Relaxed structures from a DFT study of Cl on N's site in Al7BN8 (Cm)

They can include metastable forms and reference structures, such as a clean host or a free molecule. Learned potentials proposed many of the starting structures, and made any amorphous part.

A periodic cell (Al105B15ClN119, charge -2), relaxed in r2SCAN:
240
Lattice="9.7746 -9.1373 5.2844 -9.7746 -9.1373 -5.2844 4.8652 -9.1373 -10.5552" pbc="T T T"
Al -4.896 -18.234 -15.795
N -1.369 -15.585 -13.811
Al -4.958 -16.71 -13.186
Al -0.045 -13.726 -13.179
Al 0.042 -22.846 -13.148
N -1.765 -19.926 -13.022
Cl -2.701 -17.489 -12.774
Al -2.392 -14.989 -12.369
N 0.826 -21.318 -12.292
N 0.56 -18.169 -12.342
N -4.254 -15.174 -12.34
N 0.911 -15.155 -12.283
B -2.504 -19.001 -11.849
N 2.983 -21.31 -10.698
N 2.999 -15.204 -10.673
N 3.104 -24.33 -10.568
Al 0.025 -18.28 -10.562
N 3.095 -18.257 -10.569
Al -4.896 -15.251 -10.623
N -1.759 -15.248 -10.625
Al 0.128 -15.218 -10.577
Al -0.038 -12.168 -10.583
N -1.937 -12.139 -10.642
Al 0.093 -21.322 -10.542
N -1.824 -18.442 -10.483
N 3.13 -12.162 -10.545
N -4.264 -16.802 -9.765
N 5.48 -25.826 -9.682
Al 2.471 -22.85 -9.661
N 5.507 -22.796 -9.653
N 0.632 -19.787 -9.654
Al 2.496 -19.763 -9.667
Al -2.387 -16.769 -9.712
N 0.607 -16.759 -9.658
Al 2.487 -16.76 -9.665
N -4.287 -13.747 -9.675
Al -2.4 -13.745 -9.687
N 0.587 -13.67 -9.661
Al 2.474 -13.657 -9.663
N 0.595 -10.674 -9.661
N 5.467 -19.795 -9.646
N 5.476 -16.716 -9.647
N 5.491 -13.711 -9.639
Al 2.475 -10.685 -9.646
N 5.508 -10.581 -9.54
Al 4.932 -22.794 -7.887
Al 0.051 -19.811 -7.881
Al 9.814 -19.798 -7.86
Al 4.924 -19.744 -7.865
Al 4.927 -16.752 -7.87
Al 0.047 -16.74 -7.887
Al 9.823 -16.732 -7.866
Al -4.816 -13.695 -7.892
Al 0.051 -13.717 -7.885
Al 4.899 -13.714 -7.875
Al -4.821 -10.658 -7.861
Al 0.084 -10.628 -7.874
N 3.013 -22.91 -7.826
N 7.899 -19.812 -7.805
N 3.012 -19.645 -7.816
N 3.012 -16.878 -7.822
N -1.871 -16.631 -7.842
N 7.905 -16.612 -7.809
N 7.899 -13.888 -7.79
N -1.868 -13.842 -7.835
N 2.992 -13.609 -7.829
N 2.97 -10.86 -7.81
N -6.738 -10.763 -7.788
N -1.845 -10.519 -7.809
N 2.924 -7.363 -7.843
N 7.843 -22.418 -7.733
Al 4.913 -10.593 -7.726
N -4.08 -15.247 -7.067
N 0.642 -21.304 -6.994
Al 2.484 -21.292 -6.986
N 10.4 -21.323 -7.015
N 5.647 -21.246 -7.014
B 7.306 -21.206 -7.012
N 0.792 -18.273 -7.037
B 2.433 -18.276 -7.024
N 10.577 -18.261 -7.017
N 5.515 -18.244 -6.992
Al 7.356 -18.224 -6.976
B -2.451 -15.238 -7.043
N 0.627 -15.234 -7.016
Al 2.467 -15.236 -7.006
N 5.678 -15.237 -7.026
B 7.325 -15.238 -7.024
N 10.409 -15.218 -7.003
N -4.23 -12.185 -7.018
Al -2.387 -12.178 -7.012
N 0.775 -12.187 -7.037
B 2.414 -12.167 -7.033
N 5.472 -12.243 -6.993
B -7.319 -12.149 -6.984
N -4.063 -9.135 -7.03
B -2.416 -9.131 -7.009
N 0.711 -9.122 -7.025
Al 2.607 -9.119 -7.016
Al 7.31 -12.302 -6.934
N 2.957 -18.275 -5.421
N 12.742 -18.253 -5.384
N -1.933 -15.229 -5.425
N 7.844 -15.242 -5.399
N -6.789 -12.153 -5.393
N 2.937 -12.187 -5.424
Al 5.007 -9.263 -5.41
N -1.854 -9.145 -5.434
N 2.973 -6.079 -5.416
N 3.121 -21.301 -5.255
Al 4.999 -21.307 -5.262
Al 0.109 -18.274 -5.274
Al 4.859 -18.266 -5.277
N 7.997 -18.259 -5.252
Al 9.874 -18.265 -5.263
Al -0.032 -15.231 -5.3
N 3.109 -15.233 -5.285
Al 4.99 -15.238 -5.267
Al 9.738 -15.216 -5.286
Al -4.891 -12.169 -5.297
N -1.768 -12.183 -5.28
Al 0.108 -12.177 -5.284
Al 4.837 -12.218 -5.273
Al -4.731 -9.115 -5.266
Al 0.043 -9.135 -5.314
Al 0.14 -6.06 -5.26
N 7.993 -12.244 -5.218
N -6.623 -9.074 -5.208
N 3.096 -9.15 -5.234
N -4.133 -7.598 -4.453
Al -7.257 -7.44 -4.508
Al 2.484 -19.816 -4.357
N 5.477 -19.76 -4.353
Al 7.363 -19.744 -4.353
Al -2.403 -16.781 -4.383
N 5.486 -16.775 -4.357
Al 7.367 -16.777 -4.352
N 0.589 -16.728 -4.38
Al 2.473 -16.725 -4.394
N 10.349 -16.711 -4.376
Al 12.223 -16.678 -4.396
N -4.292 -13.677 -4.381
Al -2.409 -13.667 -4.392
N 0.581 -13.729 -4.398
Al 2.463 -13.728 -4.416
N 5.477 -13.709 -4.353
N 10.366 -13.725 -4.359
N -4.259 -10.678 -4.381
Al -2.376 -10.675 -4.397
N 0.594 -10.64 -4.367
Al 2.478 -10.634 -4.368
Al -2.305 -7.581 -4.412
N 0.612 -7.624 -4.375
Al 2.495 -7.643 -4.39
N 0.63 -4.518 -4.351
Al 2.506 -4.53 -4.374
N 0.602 -19.806 -4.348
Al 7.351 -13.719 -4.338
Al 7.299 -10.794 -4.287
N 5.418 -10.746 -4.304
Al -7.25 -10.601 -4.302
Al 4.963 -7.654 -2.665
Al -4.712 -7.416 -2.717
Al 0.065 -16.756 -2.592
Al 4.943 -16.725 -2.575
Al 9.859 -16.749 -2.578
N 3.026 -16.644 -2.582
N 3.016 -13.78 -2.61
Al 0.05 -13.671 -2.622
Al 4.935 -13.72 -2.573
Al 9.817 -13.676 -2.578
N -1.86 -13.562 -2.553
Al -4.764 -10.65 -2.59
Al 0.055 -10.651 -2.592
Al 4.91 -10.659 -2.553
Al 0.085 -7.583 -2.594
Al 0.097 -4.547 -2.571
N -1.855 -16.867 -2.539
N 7.928 -16.868 -2.513
N 7.907 -13.587 -2.506
N -1.87 -10.751 -2.537
N 7.906 -10.826 -2.481
N 3.005 -10.523 -2.505
N 3.049 -7.726 -2.548
N -1.817 -7.47 -2.543
N -1.805 -4.66 -2.524
N 3.045 -4.427 -2.524
N 0.776 -15.197 -1.808
B 2.439 -15.164 -1.808
B 12.182 -15.2 -1.764
N 0.817 -9.12 -1.752
N 0.658 -18.256 -1.692
Al 2.505 -18.248 -1.679
Al -2.389 -15.21 -1.733
N 5.523 -15.221 -1.694
Al 7.363 -15.225 -1.681
N 10.563 -15.189 -1.736
B -2.433 -12.178 -1.726
N 0.64 -12.169 -1.739
Al 2.483 -12.185 -1.705
N 5.692 -12.185 -1.722
B 7.329 -12.18 -1.694
Al -2.421 -9.084 -1.744
B 2.448 -9.145 -1.73
N 5.533 -9.134 -1.734
Al 7.372 -9.147 -1.721
N 0.677 -6.074 -1.725
Al 2.516 -6.084 -1.723
B -2.397 -6.025 -1.712
Al -2.399 -3.035 -1.714
N 0.832 -3.011 -1.707
N 2.939 -15.149 -0.384
N 7.869 -12.175 -0.1
N 2.974 -9.126 -0.135
Al 0.12 -15.172 -0.03
N 8.053 -15.195 0.022
Al 0.018 -12.172 -0.011
N 3.125 -12.184 0.024
Al 5.002 -12.174 0.026
Al 9.764 -12.17 0.012
Al 0.116 -9.119 -0.003
Al 4.872 -9.126 -0.016
N 8.007 -9.133 0.01
Al 0.018 -6.067 -0.008
N 3.134 -6.08 0.011
Al 5.01 -6.092 -0.01
Al 4.817 -15.224 0.063
Al 0.146 -2.995 0.068
Al 2.558 -13.732 0.948
N 5.511 -13.698 0.911
Al 7.376 -13.728 0.926
Al 2.491 -10.683 0.91
N 5.492 -10.615 0.914
Al 7.372 -10.622 0.915
Al 2.494 -7.575 0.901
N 5.49 -7.631 0.907
Al 2.501 -4.589 0.915
Al 9.842 -10.625 2.721
N 7.924 -10.515 2.761
B 7.34 -9.126 3.56

A periodic cell (Al105B15ClN119, charge -3, atomic moments summing to 0.3 μB), relaxed in r2SCAN:
240
Lattice="9.7746 -9.1373 5.2844 -9.7746 -9.1373 -5.2844 4.8652 -9.1373 -10.5552" pbc="T T T"
N -1.71 -19.791 -13.334
N -1.71 -16.758 -13.334
B -2.409 -18.275 -13.182
Al -4.909 -16.956 -13.205
Al 0.04 -22.83 -13.125
Al 0.04 -13.72 -13.125
N 0.835 -21.326 -12.278
N -4.234 -15.38 -12.313
Al -2.388 -15.315 -12.29
N 0.836 -15.224 -12.278
N 0.575 -18.275 -12.155
Cl -2.562 -18.275 -11.385
N 3.002 -21.331 -10.674
N 3.002 -15.219 -10.674
N -1.909 -12.202 -10.69
N 3.09 -24.358 -10.555
Al -4.892 -15.29 -10.579
Al -0.007 -12.188 -10.562
N 3.09 -12.192 -10.554
Al 0.13 -21.307 -10.525
N 3.143 -18.275 -10.507
N -1.758 -15.298 -10.525
Al 0.131 -15.243 -10.525
Al 0.006 -18.275 -10.309
N 5.434 -25.868 -9.728
N -4.275 -13.76 -9.658
Al -2.389 -13.757 -9.651
N 0.599 -10.687 -9.655
N 5.434 -10.682 -9.728
Al 2.48 -22.875 -9.639
N 5.487 -22.833 -9.634
N 0.7 -19.84 -9.598
Al 2.534 -19.786 -9.618
N 5.496 -19.827 -9.627
Al 2.535 -16.765 -9.617
N -4.29 -16.739 -9.583
N 0.7 -16.71 -9.598
N 5.495 -16.723 -9.627
N 0.597 -13.68 -9.637
Al 2.48 -13.675 -9.639
N 5.487 -13.717 -9.634
Al 2.497 -10.679 -9.639
Al -2.398 -16.665 -9.394
N -1.476 -18.274 -9.104
Al 4.953 -22.944 -7.853
Al -0.014 -19.789 -7.868
Al 9.825 -19.815 -7.867
Al -0.014 -16.761 -7.868
Al 9.825 -16.735 -7.867
Al -4.818 -13.682 -7.868
Al 0.049 -13.722 -7.853
Al 4.953 -13.606 -7.853
Al -4.823 -10.663 -7.883
Al 0.108 -10.644 -7.861
Al 4.865 -10.457 -7.92
N 3.037 -22.95 -7.803
N 7.902 -22.749 -7.781
N 7.913 -19.931 -7.799
Al 4.969 -19.806 -7.842
N 3.065 -19.674 -7.779
N 3.066 -16.877 -7.779
Al 4.969 -16.744 -7.842
N 7.913 -16.618 -7.799
N 7.902 -13.8 -7.781
N -1.858 -13.746 -7.804
N 3.037 -13.6 -7.803
N 2.945 -10.902 -7.79
N -6.74 -10.787 -7.847
N -1.829 -10.515 -7.815
N 2.945 -7.373 -7.791
N -1.903 -16.376 -7.598
N 5.704 -21.368 -7.019
B 7.328 -21.363 -6.993
N 0.646 -21.316 -6.991
Al 2.485 -21.316 -6.988
N 10.408 -21.329 -7.006
N 0.831 -18.275 -7.013
B 2.453 -18.275 -6.995
N 5.553 -18.275 -6.994
Al 7.391 -18.275 -6.986
N 10.556 -18.275 -7.04
N -4.113 -15.177 -6.973
N 0.646 -15.235 -6.991
Al 2.485 -15.235 -6.988
N 5.704 -15.182 -7.018
B 7.328 -15.186 -6.993
N 10.408 -15.22 -7.006
B -7.318 -12.196 -7.023
N -4.231 -12.16 -7.008
N 0.791 -12.2 -7.008
B 2.429 -12.18 -7.017
Al -2.385 -12.139 -6.987
Al 7.386 -12.097 -7.005
N 5.54 -12.032 -7.028
N -4.045 -9.137 -7.049
B -2.399 -9.137 -7.036
N 0.716 -9.138 -7.008
Al 2.623 -9.138 -7.019
B -2.446 -15.161 -6.907
N 12.688 -18.275 -5.472
N -6.795 -12.179 -5.472
N 2.986 -18.275 -5.396
N 7.865 -15.21 -5.406
N 2.977 -12.178 -5.383
N -6.606 -9.137 -5.36
N -1.85 -9.138 -5.428
N 2.977 -6.097 -5.383
N 3.135 -21.326 -5.262
Al 5.011 -21.343 -5.263
Al 0.116 -18.275 -5.274
Al 4.884 -18.275 -5.281
N 8.022 -18.275 -5.262
Al 9.905 -18.275 -5.266
Al 14.581 -18.275 -5.26
N -1.924 -15.157 -5.319
Al -0.021 -15.216 -5.28
N 3.135 -15.224 -5.262
Al 5.011 -15.206 -5.263
Al 9.767 -15.225 -5.278
N -1.751 -12.169 -5.255
Al 0.12 -12.187 -5.259
Al -4.897 -12.142 -5.288
Al 4.883 -12.122 -5.295
Al -4.738 -9.138 -5.29
Al 0.051 -9.137 -5.299
Al 4.9 -9.137 -5.25
Al 0.119 -6.089 -5.26
N 8.015 -12.114 -5.24
N 3.027 -9.137 -5.187
Al -7.345 -10.604 -4.472
Al -7.345 -7.671 -4.472
N 0.601 -19.826 -4.372
Al 2.482 -19.835 -4.388
N 5.509 -19.783 -4.375
Al 7.394 -19.772 -4.372
Al -2.391 -16.778 -4.406
N 5.509 -16.767 -4.375
Al 7.394 -16.777 -4.372
N 0.602 -16.724 -4.372
Al 2.482 -16.715 -4.388
N 10.373 -16.726 -4.372
Al 12.271 -16.734 -4.355
N 0.618 -13.724 -4.361
Al 2.498 -13.729 -4.378
N 5.499 -13.652 -4.374
Al 7.385 -13.656 -4.368
N 10.371 -13.733 -4.353
N -4.199 -10.66 -4.386
Al -2.341 -10.663 -4.38
N -4.199 -7.615 -4.386
Al -2.341 -7.612 -4.38
N 0.618 -4.551 -4.361
Al 2.498 -4.546 -4.378
N -4.297 -13.638 -4.344
Al -2.413 -13.626 -4.335
N 5.485 -10.673 -4.298
N 0.589 -10.646 -4.338
Al 2.468 -10.643 -4.334
N 0.589 -7.628 -4.338
Al 2.468 -7.632 -4.334
Al 7.376 -10.747 -4.11
N -1.859 -16.87 -2.555
Al 0.06 -16.763 -2.593
Al 9.883 -16.769 -2.577
Al 4.952 -16.749 -2.598
N 3.034 -16.625 -2.562
Al 0.075 -13.684 -2.592
Al 4.957 -13.73 -2.584
Al 9.822 -13.691 -2.569
Al -4.724 -10.653 -2.599
Al 0.065 -10.665 -2.561
Al -4.724 -7.622 -2.6
Al 0.065 -7.611 -2.561
Al 0.075 -4.591 -2.592
N 7.946 -16.897 -2.53
N 3.038 -13.828 -2.538
N 7.915 -13.666 -2.52
N -1.84 -13.559 -2.511
N -1.853 -10.763 -2.504
Al 4.954 -10.66 -2.532
N 3.034 -10.537 -2.486
N 3.034 -7.738 -2.486
Al 4.954 -7.614 -2.532
N -1.853 -7.512 -2.505
N -1.84 -4.716 -2.511
N 3.038 -4.447 -2.538
N 7.872 -11.036 -2.314
Al 7.468 -9.137 -1.856
Al 2.485 -18.275 -1.762
N 0.812 -15.216 -1.769
N 0.812 -3.059 -1.768
N 0.641 -18.275 -1.731
N 5.543 -15.251 -1.724
Al 7.389 -15.273 -1.703
Al -2.391 -15.226 -1.724
B 2.456 -15.216 -1.739
N 10.566 -15.213 -1.723
B 12.203 -15.233 -1.733
B -2.414 -12.193 -1.697
N 0.666 -12.181 -1.712
Al 2.509 -12.193 -1.694
N 5.662 -12.235 -1.689
Al -2.419 -9.137 -1.65
N 0.827 -9.138 -1.721
B 2.46 -9.137 -1.703
N 5.584 -9.137 -1.72
B -2.414 -6.082 -1.698
N 0.666 -6.094 -1.712
Al 2.508 -6.082 -1.694
Al -2.391 -3.049 -1.724
B 7.328 -12.25 -1.623
N 2.979 -15.233 -0.188
N 3 -9.137 -0.108
Al 4.877 -15.27 -0.003
Al 0.098 -15.206 -0.018
N 8.023 -15.243 0.029
N 7.85 -12.255 -0.034
Al 0.022 -12.194 0.011
N 3.123 -12.203 0.043
Al 4.997 -12.217 0.048
Al 9.753 -12.197 0.005
Al 0.146 -9.138 0.036
Al 4.915 -9.137 -0.01
N 8.018 -9.137 -0.028
Al 0.022 -6.081 0.012
N 3.122 -6.072 0.043
Al 4.997 -6.058 0.049
Al 0.098 -3.07 -0.017
N 5.477 -13.774 0.94
Al 7.362 -13.786 0.95
Al 2.498 -13.715 0.912
Al 2.51 -10.698 0.918
N 5.497 -10.648 0.912
Al 7.384 -10.633 0.878
Al 2.51 -7.577 0.918
N 5.497 -7.627 0.912
Al 2.498 -4.56 0.912
Al 9.835 -10.65 2.692
N 7.915 -10.542 2.729
B 7.33 -9.138 3.536

A periodic cell (Al105B15ClN119, charge -1, atomic moments summing to 0.4 μB), relaxed in r2SCAN:
240
Lattice="9.7746 -9.1373 5.2844 -9.7746 -9.1373 -5.2844 4.8652 -9.1373 -10.5552" pbc="T T T"
Al -5.108 -16.528 -13.336
Al 0.058 -22.858 -13.141
N -1.739 -19.642 -13.122
N -1.739 -16.907 -13.122
Al 0.058 -13.692 -13.141
B -1.83 -18.274 -12.365
N 0.832 -21.338 -12.293
N 0.697 -18.275 -12.286
Al -2.392 -15.269 -12.271
N -4.249 -15.248 -12.318
N 0.832 -15.212 -12.293
N -1.775 -18.274 -10.862
N 2.983 -21.338 -10.687
N 2.983 -15.212 -10.687
N -1.908 -12.195 -10.699
Al -4.909 -15.227 -10.58
Al -0.003 -12.177 -10.568
N 3.122 -24.423 -10.522
Al 0.118 -21.32 -10.541
Al 0.081 -18.274 -10.533
N 3.137 -18.275 -10.535
N -1.764 -15.272 -10.544
Al 0.117 -15.229 -10.541
N 3.122 -12.127 -10.522
Al 4.768 -9.138 -10.505
N 5.519 -25.885 -9.663
Al -2.393 -13.761 -9.664
N -4.275 -13.735 -9.662
N 0.587 -10.676 -9.66
N 5.52 -10.665 -9.663
Al 2.488 -22.906 -9.645
N 5.492 -22.825 -9.648
N 0.636 -19.79 -9.636
Al 2.512 -19.78 -9.644
N 5.492 -19.827 -9.648
Al -2.342 -16.816 -9.618
N 0.636 -16.759 -9.636
Al 2.512 -16.769 -9.644
N -4.265 -16.715 -9.638
N 5.492 -16.723 -9.648
N 0.602 -13.681 -9.647
N 5.492 -13.725 -9.648
Al 2.488 -13.644 -9.645
Al 2.481 -10.545 -9.622
Al 4.666 -10.884 -8.051
Al 4.954 -22.821 -7.863
Al 0.044 -19.799 -7.864
Al 4.962 -19.781 -7.865
Al 4.962 -16.768 -7.865
Al 0.044 -16.748 -7.864
Al -4.812 -13.68 -7.88
Al 0.047 -13.743 -7.869
Al 4.954 -13.728 -7.863
Al -4.81 -10.664 -7.876
Al 0.093 -10.661 -7.869
N 3.038 -22.889 -7.805
N 7.916 -22.749 -7.806
N 7.915 -19.933 -7.818
N 3.05 -19.656 -7.804
N 3.05 -16.893 -7.804
N 7.915 -16.616 -7.818
N -1.861 -16.5 -7.757
N -1.86 -13.805 -7.822
N 7.916 -13.8 -7.805
N 3.038 -13.659 -7.805
N -6.731 -10.776 -7.813
N -1.839 -10.529 -7.812
N 2.879 -11.027 -7.718
N 2.879 -7.247 -7.718
Al 2.548 -9.137 -7.197
N 10.542 -18.275 -7.08
N 0.654 -21.302 -6.998
Al 2.491 -21.282 -6.984
N 5.712 -21.313 -7.018
B 7.335 -21.323 -6.995
N 10.42 -21.315 -7.006
N 0.829 -18.274 -7.027
B 2.464 -18.274 -7.015
N 5.552 -18.274 -7.004
Al 7.393 -18.274 -6.998
Al 2.491 -15.266 -6.984
N -4.078 -15.196 -7.021
B -2.418 -15.195 -7.011
N 0.654 -15.246 -6.998
N 5.712 -15.236 -7.018
B 7.335 -15.225 -6.995
N 10.42 -15.234 -7.006
B 2.391 -12.271 -6.978
B -7.308 -12.174 -7.02
N -4.222 -12.173 -7.015
Al -2.378 -12.171 -7
N 0.761 -12.242 -7.001
N 5.526 -12.163 -7.033
Al 7.383 -12.142 -6.985
N -4.055 -9.137 -7.037
B -2.413 -9.137 -7.029
N 0.68 -9.137 -7.029
Cl 5.611 -9.137 -7.021
N 12.677 -18.275 -5.642
N 2.994 -18.274 -5.407
N -1.909 -15.2 -5.405
N 7.866 -15.216 -5.414
N -6.768 -12.177 -5.415
N 2.964 -12.228 -5.363
N -1.879 -9.137 -5.426
N 2.964 -6.046 -5.363
N 3.137 -21.302 -5.258
Al 5.013 -21.316 -5.261
Al 0.114 -18.274 -5.281
Al 4.892 -18.274 -5.285
N 8.014 -18.274 -5.274
Al 9.896 -18.274 -5.293
Al -0.013 -15.237 -5.284
N 3.137 -15.246 -5.258
Al 5.014 -15.232 -5.261
Al 9.771 -15.235 -5.283
Al -4.869 -12.181 -5.298
N -1.762 -12.193 -5.263
Al 0.105 -12.211 -5.259
Al 4.866 -12.185 -5.295
N 8.011 -12.139 -5.259
N -6.611 -9.137 -5.278
Al -4.73 -9.138 -5.283
Al 0.024 -9.137 -5.321
N 3.052 -9.137 -5.312
Al 0.105 -6.063 -5.258
Al 4.823 -9.137 -4.951
N 0.615 -19.811 -4.371
Al 2.492 -19.815 -4.373
N 5.51 -19.772 -4.367
Al 7.396 -19.768 -4.374
Al -2.393 -16.78 -4.439
N 5.51 -16.776 -4.367
Al 7.396 -16.781 -4.374
N 0.616 -16.737 -4.371
Al 2.493 -16.733 -4.373
N 10.362 -16.735 -4.376
Al 2.489 -13.767 -4.357
N -4.273 -13.673 -4.361
Al -2.391 -13.675 -4.36
N 0.608 -13.748 -4.355
N 5.499 -13.677 -4.378
Al 7.381 -13.651 -4.379
N 10.376 -13.731 -4.362
N -4.227 -10.683 -4.392
Al -2.349 -10.685 -4.394
Al 2.453 -10.652 -4.405
N 5.509 -10.696 -4.354
Al -7.248 -10.626 -4.401
N 0.587 -10.647 -4.378
Al -7.248 -7.648 -4.402
N -4.227 -7.592 -4.392
Al -2.349 -7.589 -4.394
N 0.587 -7.627 -4.378
Al 2.452 -7.623 -4.405
N 0.608 -4.526 -4.355
Al 2.489 -4.508 -4.357
Al 12.256 -16.868 -4.338
Al 7.432 -10.595 -4.334
N -1.852 -16.858 -2.615
Al 0.061 -16.779 -2.595
Al 4.964 -16.747 -2.592
Al 9.868 -16.75 -2.585
Al 0.075 -13.703 -2.586
Al 4.963 -13.731 -2.595
Al 9.821 -13.668 -2.584
Al -4.681 -10.676 -2.612
Al 0.083 -10.677 -2.594
Al 4.975 -10.682 -2.56
N 3.044 -10.537 -2.552
N 3.044 -7.738 -2.551
Al -4.681 -7.599 -2.612
Al 0.083 -7.598 -2.594
Al 4.975 -7.592 -2.56
Al 0.075 -4.572 -2.587
N 7.935 -16.882 -2.528
N 3.044 -16.636 -2.529
N 3.044 -13.852 -2.522
N -1.838 -13.588 -2.512
N 7.914 -13.606 -2.538
N 7.913 -10.91 -2.473
N -1.829 -10.788 -2.535
N -1.83 -7.487 -2.535
N -1.839 -4.687 -2.512
N 3.044 -4.422 -2.522
N 0.832 -15.236 -1.759
N 0.829 -9.137 -1.755
Al 7.413 -9.137 -1.836
N 0.832 -3.039 -1.759
N 0.641 -18.275 -1.689
Al 2.482 -18.275 -1.706
Al -2.376 -15.263 -1.708
B 2.467 -15.238 -1.736
N 5.553 -15.238 -1.731
Al 7.396 -15.24 -1.715
N 10.535 -15.169 -1.716
B 12.166 -15.14 -1.694
B -2.405 -12.216 -1.713
N 0.671 -12.188 -1.73
Al 2.512 -12.193 -1.722
N 5.696 -12.215 -1.736
B 7.356 -12.216 -1.726
Al -2.329 -9.138 -1.714
B 2.463 -9.137 -1.743
N 5.549 -9.137 -1.749
B -2.405 -6.059 -1.713
N 0.671 -6.087 -1.73
Al 2.512 -6.082 -1.722
Al -2.376 -3.012 -1.708
N 3.007 -15.235 -0.131
N 7.865 -12.211 -0.12
N 2.988 -9.137 -0.142
N 8.013 -9.137 -0.056
Al 0.133 -15.223 -0.023
Al 4.906 -15.231 -0.014
N 8.013 -15.218 0.022
Al 0.012 -12.19 -0.012
N 3.137 -12.193 0.01
Al 5.016 -12.2 0.012
Al 9.762 -12.174 0
Al 0.151 -9.138 0.01
Al 4.895 -9.137 -0.029
Al 0.012 -6.085 -0.012
N 3.137 -6.082 0.01
Al 5.015 -6.075 0.012
Al 0.133 -3.052 -0.023
Al 7.381 -10.631 0.846
Al 2.509 -13.687 0.902
N 5.501 -13.739 0.924
Al 7.383 -13.736 0.924
Al 2.509 -10.697 0.895
N 5.495 -10.642 0.883
Al 2.51 -7.578 0.895
N 5.495 -7.633 0.883
Al 2.509 -4.588 0.902
Al 4.965 -10.676 2.665
N 7.923 -10.554 2.669
Al 9.835 -10.633 2.69
Al 4.965 -7.599 2.665
B 7.335 -9.138 3.459

A periodic cell (Al42B6ClN47, charge +2), relaxed in HSE06:
96
Lattice="9.7657 0 0.0055 4.8829 -9.1373 0.0027 -0.0177 0 -10.5579" pbc="T T T"
N 12.909 -6.09 -10.53
N 8.026 -3.048 -10.533
N 3.111 -0.001 -10.534
Al 4.985 -0.001 -10.55
N 10.35 -7.587 -9.655
Al 12.207 -7.582 -9.703
N 5.468 -1.551 -9.658
Al 7.324 -1.557 -9.706
Al 7.39 -7.65 -9.642
N 5.493 -7.622 -9.647
Al 2.49 -4.603 -9.646
N 10.37 -4.601 -9.622
N 5.488 -4.537 -9.624
Al 7.373 -4.535 -9.643
Al 2.507 -1.489 -9.644
N 10.376 -1.516 -9.645
Al 4.735 -7.289 -8.035
Al 9.618 -1.849 -8.033
Al 9.933 -7.606 -7.863
Al 5.05 -1.532 -7.866
N 8.006 -7.787 -7.769
N 12.698 -7.457 -7.82
N 3.035 -4.686 -7.793
Al 9.84 -4.606 -7.846
Al 4.957 -4.533 -7.849
N 7.919 -4.453 -7.79
N 7.815 -1.682 -7.823
N 3.125 -1.352 -7.772
N 5.543 -6.072 -6.999
Al 7.393 -6.109 -6.975
N 10.59 -6.082 -6.981
B 12.183 -6.054 -6.967
N 5.707 -3.056 -6.984
B 7.301 -3.084 -6.97
N 10.426 -3.065 -6.997
Al 2.51 -3.029 -6.978
Cl 0.642 -0.001 -7.043
B 3.034 0 -6.998
N 5.556 0 -6.984
Al 7.391 0 -6.98
N 12.739 -6.09 -5.405
N 7.856 -3.049 -5.407
N 3.067 -0.001 -5.449
Al 4.871 -6.087 -5.273
N 8.004 -6.093 -5.254
Al 9.754 -3.051 -5.271
N 3.121 -3.045 -5.258
Al 9.877 -6.083 -5.236
Al 4.994 -3.055 -5.239
Al 4.966 0 -5.235
N 7.927 -0.001 -5.215
Al 9.71 0 -4.923
Al 7.404 -7.584 -4.364
N 5.49 -4.6 -4.358
Al 7.37 -4.607 -4.357
Al 2.488 -4.531 -4.36
N 10.373 -4.538 -4.356
Al 2.521 -1.555 -4.367
N 5.508 -7.581 -4.335
N 10.364 -7.619 -4.332
Al 12.222 -7.61 -4.333
N 10.391 -1.557 -4.332
N 5.481 -1.519 -4.335
Al 7.339 -1.528 -4.336
Al 9.837 -7.601 -2.554
Al 9.842 -4.592 -2.58
Al 4.959 -4.546 -2.583
Al 4.954 -1.537 -2.557
N 12.815 -7.74 -2.513
Al 4.968 -7.6 -2.537
N 7.921 -7.49 -2.517
N 7.925 -4.709 -2.515
N 3.043 -4.429 -2.518
N 3.038 -1.649 -2.52
Al 9.851 -1.538 -2.534
N 7.932 -1.399 -2.515
N 5.728 -6.073 -1.745
B 7.346 -6.085 -1.728
N 10.436 -6.09 -1.706
Al 12.274 -6.079 -1.698
B 2.463 -3.054 -1.731
Al 7.391 -3.059 -1.701
N 10.611 -3.064 -1.743
N 5.553 -3.048 -1.709
N 0.66 0 -1.714
Al 2.501 -0.001 -1.704
N 5.719 0 -1.737
B 7.342 -0.001 -1.726
N 7.862 -6.092 -0.114
N 2.979 -3.046 -0.117
N 7.865 -0.001 -0.132
Al 5.043 -6.062 -0.015
Al 9.755 -6.083 -0.005
Al 4.873 -3.055 -0.007
Al 9.926 -3.076 -0.012
Al 9.762 0 0.003
